Relaxed structures from a DFT study of interstitial H in amorphous InGaZnO4 (cooled at 270 K/ps)

They can include metastable forms and reference structures, such as a clean host or a free molecule. Learned potentials proposed many of the starting structures, and made any amorphous part.

A periodic cell (Ga24HIn24O96Zn24, charge +1), relaxed in HSE06:
169
Lattice="13.0612 0 0 0 13.0612 0 0 0 13.0612" pbc="T T T"
In 2.176 12.228 0.043
Ga 1.289 2.597 0.248
O 2.16 4.289 0.208
O 9.543 6.053 0.314
O 10.699 13.034 0.391
Ga 6.528 3.968 0.543
In 7.584 7.034 0.538
O 10.701 10.109 0.529
O 12.576 1.89 0.571
O 3.503 10.801 0.645
Ga 11.769 11.562 0.672
O 8.491 8.893 0.834
In 11.472 6.116 1.084
O 5.713 8.43 1.127
O 7.75 12.103 1.218
In 6.893 10.202 1.598
O 5.133 4.103 1.712
O 7.869 3.856 1.814
O 11.841 7.961 1.822
Ga 11.526 1.026 1.898
In 5.667 0.02 1.973
O 1.713 2.698 2.136
O 2.168 12.687 2.069
In 3.154 4.418 2.196
O 11.408 4.443 2.219
In 10.025 9.088 2.268
O 12.098 12.273 2.405
Zn 9.631 3.631 2.54
Zn 8.607 0.036 2.598
O 9.836 1.577 2.57
O 6.901 6.662 2.569
O 3.366 8.37 2.556
O 5.353 11.16 2.628
O 4.36 1.462 2.657
Ga 5.109 7.587 2.74
O 1.109 10.149 2.717
In 3.35 10.458 2.704
Ga 2.588 1.25 2.814
O 1.415 5.409 2.824
Zn 6.594 4.792 2.996
Ga 12.924 8.871 2.999
In 0.088 3.801 3.145
O 8.21 9.994 3.269
O 6.947 0.612 3.523
O 12.33 1.817 3.476
O 4.218 6.09 3.461
In 0.862 12.018 3.555
O 11.433 9.73 3.829
In 2.288 7.035 3.898
O 9.523 7.738 3.87
Zn 7.662 7.974 3.888
Zn 4.904 2.527 4.208
O 5.824 8.565 4.157
O 0.429 7.778 4.309
Zn 11.12 11.603 4.325
O 9.439 12.508 4.332
O 1.74 0.837 4.414
O 3.304 3.635 4.386
O 2.898 11.364 4.604
In 9.797 1.49 4.745
O 9.67 3.625 4.656
O 6.206 4.019 4.719
In 8.106 10.9 5.104
Ga 13.046 1.488 5.225
Ga 10.418 8.663 5.165
O 12.671 12.516 5.181
Ga 6.593 0.578 5.326
O 0.079 3.552 5.272
In 4.593 5.274 5.408
O 4.846 1.088 5.563
Zn 7.947 3.744 5.609
O 2.781 8.489 5.749
O 2.481 5.892 5.771
O 7.994 1.689 5.928
Zn 11.217 3.812 5.93
O 9.944 10.303 5.909
In 3.021 0.212 6.042
Ga 5.618 8.633 5.968
In 2.053 3.803 6.108
Zn 12.975 8.078 6.095
Ga 3.035 10.243 6.074
O 11.313 1.704 6.192
O 11.176 7.454 6.225
O 7.444 9.043 6.277
O 6.904 12.075 6.263
O 5.411 6.895 6.514
O 1.533 1.652 6.742
O 4.758 10.097 6.71
Zn 0.076 11.732 6.873
O 4.129 4.109 7.139
Ga 2.495 7.216 7.064
O 2 11.5 7.056
O 12.452 9.884 7.158
O 7.744 4.464 7.383
O 10.707 4.656 7.596
Zn 10.726 10.854 7.619
O 0.793 7.454 7.678
Zn 5.619 11.54 7.699
H 8.47 10.892 7.753
Zn 7.969 1.378 7.9
Zn 5.965 3.884 7.86
Zn 10.836 6.648 7.887
Ga 7.983 8.622 7.978
O 4.036 12.844 8.027
O 1.403 4.099 8.148
O 11.853 12.362 8.205
In 10.971 1.219 8.307
O 6.216 2.015 8.267
O 8.852 10.304 8.422
O 9.15 12.997 8.412
O 3.462 6.775 8.55
Zn 5.454 6.763 8.47
O 9.142 7.368 8.485
Ga 1.261 2.131 8.554
Ga 9.126 4.313 8.57
Ga 4.669 1.339 8.829
O 12.517 2.526 8.759
Zn 12.525 4.458 8.773
In 0.478 9.215 8.754
O 9.331 2.504 8.957
O 6.464 8.362 9.019
O 2.546 9.472 9.05
In 3.244 4.648 9.104
In 2.449 11.639 9.169
O 3.181 2.439 9.324
O 5.411 5.019 9.437
O 1.388 0.498 9.518
O 11.777 6.06 9.545
O 6.276 11.539 9.526
In 8.266 11.899 9.91
Zn 12.7 12.705 10.047
O 0.538 10.978 10.091
O 8.633 5.059 10.261
In 2.82 7.74 10.336
Zn 8.975 7.036 10.368
O 5 0.904 10.602
O 2.153 5.723 10.642
O 0.043 8.474 10.649
O 11.383 0.895 10.706
Zn 9.424 1.777 10.804
Zn 6.648 4.786 10.843
Ga 6.253 8.704 10.843
Zn 2.832 1.159 10.866
Ga 11.982 7.092 11.02
O 3.104 12.009 11.121
O 8.04 0.515 11.332
O 4.69 7.809 11.259
In 5.147 11.891 11.325
O 10.419 7.982 11.367
O 7.823 8.074 11.547
O 9.074 10.922 11.504
O 0.398 3.268 11.614
Ga 0.776 9.886 11.625
Ga 6.383 1.318 11.783
Ga 11.913 2.241 11.904
Ga 1.113 5 11.948
O 10.264 3.04 11.973
O 6.695 3.051 12.012
O 2.232 8.857 12.038
O 5.852 10.117 12.008
Zn 9.431 4.691 12.086
Ga 9.459 9.297 12.265
O 12.679 6.052 12.404
O 2.246 1.184 12.65
O 6.697 5.52 12.614
O 0.309 11.218 12.828
Zn 8.991 12.402 12.814
In 4.132 9.023 12.931
O 5.583 0.174 12.971

A periodic cell (Ga24HIn24O96Zn24, charge +1), relaxed in r2SCAN:
169
Lattice="13.0612 0 0 0 13.0612 0 0 0 13.0612" pbc="T T T"
In 2.197 12.217 0.036
Ga 1.302 2.59 0.246
O 2.17 4.283 0.215
O 9.521 6.03 0.328
O 10.671 13.039 0.29
O 12.586 1.888 0.54
Ga 6.488 3.97 0.527
In 7.568 7.04 0.529
O 10.712 10.099 0.469
Ga 11.748 11.572 0.602
O 3.569 10.833 0.658
O 8.487 8.906 0.829
In 11.464 6.128 1.084
O 5.726 8.431 1.142
O 7.731 12.15 1.219
In 6.9 10.222 1.598
Ga 11.489 1.009 1.796
O 7.844 3.858 1.786
O 5.133 4.063 1.754
O 11.858 7.985 1.781
In 5.676 0.044 1.928
O 2.166 12.656 2.081
O 1.657 2.68 2.153
In 3.142 4.419 2.211
O 11.388 4.42 2.19
In 10.038 9.132 2.244
O 12.094 12.303 2.317
O 9.793 1.597 2.411
Zn 9.614 3.64 2.398
Zn 8.578 0.034 2.635
O 4.333 1.461 2.623
O 6.907 6.655 2.583
O 3.382 8.398 2.578
O 1.132 10.137 2.736
In 3.367 10.502 2.727
O 5.386 11.198 2.679
Ga 2.567 1.233 2.807
O 1.392 5.413 2.825
Ga 5.119 7.6 2.758
Zn 6.609 4.792 3.001
Ga 12.934 8.864 2.989
In 0.056 3.796 3.147
O 8.237 10.031 3.279
O 6.924 0.744 3.502
O 12.173 1.791 3.54
O 4.221 6.094 3.456
In 0.783 12.013 3.528
O 9.543 7.729 3.829
O 11.453 9.742 3.81
In 2.279 7.055 3.903
Zn 7.688 7.989 3.872
Zn 4.94 2.539 4.133
O 5.858 8.57 4.177
O 0.377 7.729 4.296
O 9.45 12.571 4.348
O 1.689 0.842 4.4
O 3.331 3.636 4.369
In 10.076 1.533 4.549
Zn 11.061 11.538 4.508
O 9.695 3.617 4.634
O 2.915 11.392 4.639
O 6.269 3.994 4.738
Ga 10.436 8.642 5.14
In 8.1 10.856 5.18
O 12.642 12.508 5.197
Ga 6.51 0.538 5.272
Ga 0.014 1.483 5.279
O 0.087 3.548 5.266
In 4.609 5.275 5.399
O 4.81 1.139 5.541
Zn 8.049 3.868 5.563
O 2.699 8.491 5.742
O 2.489 5.891 5.765
O 9.995 10.311 5.873
In 3.003 0.182 6.02
O 8.109 1.435 6.006
Zn 11.248 3.808 5.974
Ga 5.676 8.622 6.002
In 2.07 3.801 6.107
Zn 12.973 8.075 6.089
Ga 3.017 10.231 6.092
O 11.347 1.724 6.233
O 11.168 7.428 6.216
O 6.795 12.05 6.191
O 7.49 9.05 6.31
H 8.532 0.633 6.377
O 5.443 6.876 6.521
O 1.517 1.646 6.75
O 4.74 10.048 6.733
Zn 0.02 11.709 6.898
O 4.115 4.106 7.134
Ga 2.476 7.211 7.07
O 12.428 9.854 7.135
O 1.954 11.485 7.06
O 7.773 4.363 7.368
O 10.71 4.667 7.594
O 0.763 7.409 7.684
Zn 10.651 10.746 7.716
Zn 5.616 11.498 7.693
Zn 5.953 3.955 7.821
Zn 10.825 6.673 7.895
Ga 8.095 8.708 8.04
O 4.021 12.833 7.995
O 1.391 4.117 8.143
O 6.13 2.071 8.19
O 11.799 12.328 8.222
O 9.08 0.027 8.316
In 10.949 1.217 8.33
Zn 7.874 1.506 8.253
O 9.035 7.19 8.418
O 3.478 6.789 8.541
Zn 5.482 6.818 8.487
Ga 1.241 2.138 8.572
Ga 9.143 4.366 8.596
O 9.104 10.115 8.648
In 0.451 9.196 8.745
Ga 4.616 1.345 8.79
O 12.501 2.548 8.778
Zn 12.532 4.481 8.766
O 6.493 8.411 9.006
O 2.535 9.462 9.019
O 9.349 2.561 9.055
In 3.244 4.665 9.104
In 2.438 11.631 9.161
O 3.145 2.444 9.323
O 5.427 5.049 9.421
O 1.364 0.492 9.529
O 11.751 6.057 9.545
O 6.28 11.509 9.49
In 8.335 11.741 9.732
Zn 12.677 12.672 10.041
O 0.519 10.957 10.085
O 8.619 5.071 10.289
Zn 8.968 7.06 10.331
In 2.815 7.759 10.333
O 5.002 0.916 10.551
O 2.159 5.733 10.647
O 11.38 0.892 10.685
O 0.082 8.431 10.658
Zn 6.644 4.832 10.848
Ga 6.27 8.741 10.825
Zn 2.83 1.148 10.866
Zn 9.433 1.754 10.89
Ga 11.974 7.083 11.025
O 3.12 12.012 11.11
O 8.02 0.498 11.24
O 4.704 7.834 11.238
In 5.186 11.896 11.291
O 10.41 7.971 11.357
O 7.823 8.061 11.545
O 8.993 10.934 11.518
O 0.446 3.251 11.58
Ga 0.769 9.876 11.627
Ga 6.395 1.334 11.728
Ga 11.947 2.249 11.856
Ga 1.121 4.996 11.946
O 10.297 3.049 12.003
O 6.708 3.071 11.984
O 5.888 10.13 12.033
Zn 9.459 4.703 12.064
O 2.245 8.881 12.054
Ga 9.435 9.307 12.231
O 12.671 6.023 12.398
O 6.594 5.547 12.626
O 2.286 1.187 12.666
O 0.319 11.222 12.814
Zn 8.927 12.428 12.762
O 5.578 0.206 12.928
In 4.153 9.034 12.934

A periodic cell (Ga24HIn24O96Zn24, charge +1), relaxed in HSE06:
169
Lattice="13.0612 0 0 0 13.0612 0 0 0 13.0612" pbc="T T T"
In 2.182 12.223 0.03
Ga 1.306 2.608 0.222
O 2.161 4.302 0.215
O 10.682 13.004 0.197
O 9.528 5.996 0.354
O 12.585 1.917 0.474
Ga 6.481 3.966 0.533
O 10.7 10.069 0.491
In 7.578 7.028 0.552
Ga 11.738 11.538 0.557
O 3.486 10.802 0.681
O 8.474 8.894 0.886
In 11.471 6.149 1.078
O 5.707 8.466 1.171
O 7.745 12.144 1.29
Ga 11.481 0.993 1.648
O 5.114 4.079 1.74
In 6.911 10.219 1.69
O 7.83 3.843 1.796
O 11.841 7.979 1.845
In 5.662 0.03 1.921
O 1.663 2.696 2.132
O 2.125 12.68 2.065
In 3.14 4.439 2.204
O 11.411 4.448 2.196
O 12.067 12.327 2.246
O 9.836 1.597 2.335
In 10.036 9.14 2.278
Zn 9.619 3.669 2.375
O 4.322 1.447 2.609
O 6.902 6.66 2.582
O 3.371 8.416 2.645
Zn 8.555 0.082 2.711
In 3.327 10.51 2.744
O 5.348 11.197 2.655
Ga 2.556 1.244 2.795
O 1.411 5.433 2.827
Ga 5.109 7.627 2.778
O 1.099 10.17 2.788
Zn 6.586 4.795 2.996
Ga 12.917 8.882 3.037
In 0.083 3.822 3.135
O 8.264 10.082 3.337
O 6.869 0.713 3.516
O 12.27 1.786 3.492
O 4.232 6.109 3.467
In 0.712 12.066 3.472
O 11.43 9.773 3.843
In 2.284 7.058 3.926
O 9.541 7.76 3.865
Zn 7.691 7.943 3.892
Zn 4.907 2.543 4.12
O 5.888 8.576 4.194
O 0.394 7.751 4.324
O 1.697 0.828 4.392
In 10.343 1.574 4.406
O 3.313 3.654 4.355
O 9.455 12.722 4.461
O 9.72 3.561 4.624
Zn 11.006 11.559 4.601
O 6.245 3.978 4.715
O 2.966 11.395 4.659
O 0.114 3.568 5.246
Ga 10.426 8.673 5.173
In 8.065 10.836 5.243
O 12.638 12.51 5.177
Ga 6.41 0.514 5.271
Ga 0.088 1.52 5.297
In 4.625 5.273 5.396
O 4.743 1.148 5.542
Zn 8.016 3.668 5.55
H 8.556 0.83 5.835
O 2.508 5.901 5.771
O 2.721 8.49 5.757
O 9.97 10.344 5.907
In 2.984 0.154 6.018
O 7.902 1.522 6.034
Zn 11.247 3.819 5.983
Ga 5.68 8.614 6.017
In 2.091 3.824 6.103
Zn 12.963 8.058 6.119
Ga 3.038 10.226 6.091
O 11.409 1.744 6.218
O 11.149 7.457 6.242
O 6.75 12.04 6.181
O 7.484 9.052 6.357
O 5.456 6.869 6.513
O 1.536 1.654 6.735
O 4.746 10.026 6.761
Zn 0.03 11.682 6.868
O 4.134 4.111 7.119
Ga 2.495 7.215 7.078
O 1.965 11.469 7.065
O 12.416 9.852 7.17
O 7.776 4.339 7.33
O 10.71 4.664 7.607
O 0.79 7.421 7.695
Zn 5.603 11.489 7.715
Zn 5.972 3.901 7.833
Zn 10.639 10.794 7.765
Zn 10.79 6.66 7.907
O 4.016 12.827 8.006
Zn 7.907 1.378 8.119
O 1.416 4.12 8.128
Ga 8.09 8.709 8.085
O 11.838 12.351 8.195
In 10.974 1.218 8.313
O 6.164 2.032 8.26
O 9.151 13.023 8.403
O 3.497 6.784 8.542
Zn 5.503 6.788 8.474
O 9.021 7.193 8.451
Ga 1.265 2.148 8.56
Ga 9.121 4.318 8.572
O 9.104 10.107 8.686
Ga 4.625 1.331 8.803
O 12.526 2.553 8.761
Zn 12.545 4.488 8.77
In 0.469 9.197 8.751
O 9.346 2.515 8.987
O 6.492 8.387 9.043
In 3.261 4.662 9.091
O 2.539 9.455 9.05
In 2.443 11.629 9.165
O 3.162 2.452 9.309
O 5.431 5.026 9.415
O 1.396 0.503 9.514
O 11.77 6.07 9.549
O 6.292 11.548 9.498
In 8.335 11.719 9.782
Zn 12.707 12.688 10.008
O 0.545 10.969 10.076
O 8.611 5.038 10.272
In 2.856 7.746 10.335
Zn 8.954 7.032 10.357
O 4.974 0.909 10.576
O 11.411 0.913 10.643
O 2.177 5.736 10.635
O 0.022 8.481 10.655
Zn 9.447 1.722 10.829
Zn 2.839 1.149 10.861
Zn 6.635 4.794 10.853
Ga 6.255 8.695 10.857
Ga 11.969 7.098 11.026
O 3.115 11.994 11.116
O 8.022 0.499 11.273
O 4.703 7.785 11.29
In 5.175 11.893 11.276
O 10.388 7.934 11.404
O 0.459 3.292 11.556
O 7.815 8.048 11.586
Ga 0.794 9.877 11.608
O 8.949 10.902 11.565
Ga 6.391 1.317 11.73
Ga 11.962 2.29 11.784
O 10.301 3.046 11.938
Ga 1.134 5.026 11.941
O 6.65 3.055 12.002
O 2.248 8.856 12.034
O 5.824 10.113 11.989
Zn 9.449 4.69 12.057
Ga 9.413 9.281 12.265
O 12.685 6.055 12.405
O 6.645 5.531 12.631
O 2.266 1.187 12.653
O 0.322 11.203 12.803
Zn 8.886 12.417 12.794
O 5.605 0.165 12.927
In 4.147 9.05 12.937

A periodic cell (Ga24HIn24O96Zn24, charge -1), relaxed in r2SCAN:
169
Lattice="13.0612 0 0 0 13.0612 0 0 0 13.0612" pbc="T T T"
O 2.165 4.307 0.141
Ga 1.282 2.616 0.202
O 10.686 0.033 0.36
O 9.601 6.035 0.356
O 6.777 1.89 0.488
In 7.617 6.871 0.508
O 12.574 1.914 0.553
O 10.788 10.133 0.566
O 3.407 10.718 0.605
Ga 11.786 11.645 0.646
O 8.497 8.867 0.735
Ga 6.731 3.626 0.904
In 11.513 6.128 1.102
O 5.669 8.478 1.095
O 7.808 12.144 1.175
In 6.883 10.261 1.495
In 5.814 0.241 1.728
O 5.221 4.295 1.744
O 11.813 7.993 1.827
Ga 11.541 1.077 1.902
O 2.216 12.683 2.035
O 1.744 2.711 2.085
O 7.973 4.05 2.194
In 3.208 4.435 2.154
O 11.488 4.461 2.252
In 9.984 9.101 2.284
O 12.119 12.332 2.372
O 4.383 1.575 2.538
O 6.922 6.798 2.536
O 5.389 11.337 2.496
Zn 8.626 0.108 2.551
O 9.871 1.638 2.577
O 3.364 8.454 2.592
Zn 9.744 3.718 2.677
Ga 5.106 7.692 2.737
O 1.105 10.154 2.737
In 3.426 10.569 2.673
Ga 2.636 1.259 2.766
O 1.472 5.45 2.763
Ga 12.905 8.894 3.014
Zn 6.567 5.01 3.125
In 0.175 3.822 3.151
O 8.188 10.038 3.221
O 6.976 0.764 3.442
O 12.373 1.853 3.473
O 4.258 6.172 3.478
In 0.862 12.041 3.525
O 11.424 9.765 3.841
In 2.294 7.088 3.891
O 9.511 7.808 3.949
Zn 7.663 8.085 3.892
Zn 4.926 2.59 4.12
O 5.829 8.65 4.181
O 3.306 3.681 4.348
O 0.362 7.694 4.262
O 9.427 12.536 4.294
O 1.763 0.867 4.365
Zn 11.099 11.614 4.394
O 2.925 11.397 4.589
O 9.73 3.657 4.732
In 9.809 1.507 4.751
O 6.194 4.054 4.757
In 8.094 10.925 5.115
Ga 6.567 0.649 5.217
Ga 0.008 1.499 5.228
Ga 10.446 8.735 5.243
O 12.67 12.556 5.154
O 0.101 3.594 5.276
In 4.583 5.317 5.42
O 4.818 1.159 5.474
Zn 7.958 3.753 5.583
O 2.658 8.504 5.742
O 2.476 5.915 5.765
O 7.993 1.707 5.896
O 9.969 10.412 5.914
In 3.025 0.223 6
Zn 11.275 3.833 5.963
Ga 5.666 8.669 6.012
In 2.074 3.814 6.102
Zn 12.988 8.034 6.066
Ga 2.981 10.248 6.052
O 6.805 12.133 6.13
O 11.347 1.719 6.191
O 11.155 7.442 6.245
O 7.462 9.135 6.337
O 5.456 6.916 6.498
O 1.512 1.671 6.715
O 4.702 10.087 6.709
Zn 13.041 11.659 6.821
O 12.528 9.814 6.962
O 1.948 11.534 6.993
O 4.135 4.112 7.131
Ga 2.445 7.231 7.081
O 7.739 4.456 7.359
O 10.724 4.658 7.61
Zn 5.609 11.577 7.576
O 0.734 7.362 7.711
Zn 10.323 11.19 7.694
Zn 7.958 1.293 7.85
Zn 5.976 3.861 7.832
Zn 10.761 6.67 7.907
O 4.008 12.859 7.962
O 6.205 1.971 8.141
O 1.395 4.138 8.127
Ga 8.057 8.749 8.071
O 11.847 12.365 8.173
In 10.996 1.249 8.3
O 9.197 12.923 8.293
Zn 5.52 6.724 8.44
Ga 1.257 2.159 8.542
Ga 9.126 4.289 8.544
O 3.497 6.774 8.51
O 9.003 7.238 8.45
In 0.321 9.198 8.702
O 9.051 10.138 8.714
Ga 4.67 1.339 8.791
O 12.52 2.581 8.765
Zn 12.542 4.525 8.767
O 9.302 2.452 8.897
O 2.433 9.434 8.944
O 6.439 8.362 9.002
In 3.255 4.659 9.091
In 2.38 11.629 9.085
O 3.163 2.458 9.268
O 5.437 5.005 9.441
O 6.269 11.582 9.365
O 1.367 0.517 9.499
O 11.731 6.091 9.553
In 8.276 11.747 9.813
O 0.479 10.992 10.019
Zn 12.68 12.72 10.029
O 8.653 4.961 10.231
Zn 8.875 6.954 10.343
In 2.723 7.74 10.256
O 4.918 0.904 10.562
O 2.063 5.726 10.565
O 12.918 8.561 10.642
O 11.356 0.902 10.67
Zn 2.866 1.132 10.814
Zn 9.34 1.767 10.76
Zn 6.71 4.558 10.794
Ga 6.14 8.475 10.827
H 6.611 2.814 11.05
Ga 11.876 7.119 11.035
O 3.054 11.924 11.036
In 5.128 11.784 11.108
O 8.005 0.448 11.212
O 4.54 7.641 11.275
O 10.27 7.969 11.373
O 0.333 3.293 11.596
O 7.492 7.515 11.561
Ga 0.72 9.937 11.574
O 9.027 10.931 11.57
Ga 6.351 1.288 11.837
O 5.786 9.978 11.845
Ga 11.848 2.243 11.9
Ga 1.066 5.017 11.91
O 10.172 2.99 11.982
O 2.137 8.853 11.963
Zn 9.238 4.603 12.204
Ga 9.616 9.397 12.33
O 12.674 6.109 12.394
O 2.247 1.207 12.592
O 7.192 4.883 12.655
Zn 8.962 12.527 12.735
O 0.303 11.303 12.763
O 5.466 12.92 12.77
In 4.066 8.982 12.874
In 2.236 12.246 13.043

A periodic cell (Ga24HIn24O96Zn24, charge -1), relaxed in HSE06:
169
Lattice="13.0612 0 0 0 13.0612 0 0 0 13.0612" pbc="T T T"
Ga 1.277 2.619 0.204
O 2.154 4.311 0.152
O 9.619 6.012 0.344
O 10.687 0.02 0.371
O 6.743 1.896 0.489
In 7.663 6.851 0.499
O 12.57 1.915 0.556
O 10.779 10.13 0.581
O 3.358 10.717 0.612
Ga 11.784 11.636 0.656
O 8.498 8.856 0.757
Ga 6.722 3.63 0.898
In 11.519 6.128 1.094
O 5.62 8.572 1.127
O 7.813 12.127 1.202
In 6.879 10.273 1.566
In 5.801 0.246 1.722
O 5.197 4.29 1.72
O 11.807 7.979 1.84
Ga 11.543 1.073 1.904
O 2.191 12.697 2.026
O 1.746 2.72 2.085
O 7.961 4.066 2.185
In 3.2 4.438 2.153
O 11.493 4.481 2.262
In 9.985 9.09 2.288
O 12.118 12.332 2.377
O 4.373 1.565 2.543
O 6.898 6.812 2.482
O 5.359 11.361 2.493
Zn 8.617 0.117 2.568
O 9.882 1.637 2.596
Zn 9.736 3.721 2.686
Ga 5.086 7.718 2.737
O 3.345 8.47 2.662
O 1.08 10.166 2.734
In 3.414 10.569 2.671
Ga 2.626 1.261 2.762
O 1.481 5.445 2.779
Ga 12.9 8.893 3.015
In 0.174 3.827 3.147
Zn 6.525 5.023 3.09
O 8.195 10.033 3.247
O 6.96 0.761 3.435
O 12.394 1.857 3.459
O 4.265 6.178 3.472
In 0.864 12.045 3.52
O 11.411 9.758 3.836
In 2.291 7.081 3.905
O 9.51 7.802 3.945
Zn 7.662 8.06 3.866
Zn 4.91 2.585 4.13
O 5.844 8.637 4.182
O 0.376 7.713 4.267
O 9.428 12.539 4.311
O 1.769 0.859 4.365
O 3.305 3.69 4.352
Zn 11.105 11.617 4.379
O 2.916 11.391 4.585
O 9.72 3.645 4.735
O 6.185 4.073 4.739
In 9.798 1.505 4.761
In 8.113 10.915 5.135
O 12.682 12.551 5.147
Ga 6.563 0.632 5.207
Ga 0.014 1.5 5.21
Ga 10.441 8.731 5.235
O 0.108 3.593 5.264
In 4.58 5.321 5.412
O 4.816 1.139 5.469
Zn 7.939 3.749 5.576
O 2.481 5.919 5.765
O 2.646 8.51 5.766
O 7.983 1.696 5.888
O 9.977 10.404 5.92
In 3.023 0.222 6.001
Zn 11.273 3.829 5.954
Ga 5.676 8.67 6.008
Ga 2.988 10.249 6.047
In 2.075 3.823 6.094
Zn 12.995 8.05 6.076
O 6.811 12.12 6.113
O 11.348 1.716 6.174
O 11.163 7.458 6.243
O 7.465 9.133 6.348
O 5.443 6.92 6.488
O 1.526 1.678 6.699
O 4.709 10.086 6.696
Zn 13.053 11.659 6.82
O 12.551 9.819 6.992
O 1.966 11.535 7
O 4.134 4.127 7.12
Ga 2.45 7.228 7.087
O 7.739 4.438 7.361
O 10.725 4.657 7.607
Zn 5.612 11.579 7.572
O 0.745 7.368 7.717
Zn 10.319 11.194 7.704
Zn 7.965 1.297 7.847
Zn 5.97 3.845 7.837
Zn 10.757 6.668 7.899
O 4.008 12.862 7.968
O 6.202 1.958 8.147
O 1.407 4.134 8.115
Ga 8.055 8.749 8.079
O 11.848 12.379 8.162
In 11.009 1.254 8.286
O 9.203 12.927 8.318
Zn 5.512 6.714 8.425
Ga 1.271 2.156 8.523
Ga 9.129 4.283 8.539
O 3.492 6.769 8.517
O 9.012 7.253 8.458
O 12.535 2.574 8.743
In 0.353 9.193 8.71
O 9.034 10.148 8.714
Ga 4.673 1.332 8.806
Zn 12.545 4.521 8.762
O 9.324 2.449 8.883
O 6.445 8.338 9.009
O 2.446 9.432 8.981
In 3.255 4.655 9.081
In 2.385 11.627 9.091
O 3.168 2.462 9.262
O 5.428 4.995 9.437
O 6.279 11.628 9.362
O 1.382 0.519 9.481
O 11.737 6.093 9.555
In 8.278 11.746 9.823
O 0.495 10.995 10.017
Zn 12.694 12.728 10.007
O 8.653 4.962 10.219
Zn 8.878 6.958 10.348
In 2.743 7.724 10.27
O 4.917 0.925 10.582
O 2.074 5.715 10.567
O 12.9 8.58 10.637
O 11.378 0.911 10.668
Zn 9.37 1.745 10.745
Zn 2.861 1.135 10.816
Zn 6.705 4.551 10.789
Ga 6.128 8.447 10.826
H 6.657 2.793 11.037
Ga 11.879 7.126 11.03
O 3.058 11.941 11.036
In 5.126 11.804 11.09
O 8.027 0.441 11.221
O 4.538 7.617 11.303
O 10.272 7.964 11.393
O 0.326 3.305 11.613
O 7.494 7.523 11.576
Ga 0.724 9.935 11.565
O 9.018 10.913 11.571
Ga 6.376 1.276 11.839
O 5.727 9.972 11.77
Ga 11.852 2.244 11.906
Ga 1.071 5.023 11.914
O 2.141 8.853 11.95
O 10.177 2.979 11.977
Zn 9.234 4.585 12.184
Ga 9.609 9.39 12.347
O 12.681 6.122 12.393
O 2.224 1.202 12.59
O 7.194 4.878 12.65
In 4.071 9.027 12.843
O 0.293 11.293 12.759
Zn 8.957 12.497 12.752
O 5.523 12.889 12.761
In 2.208 12.247 13.043
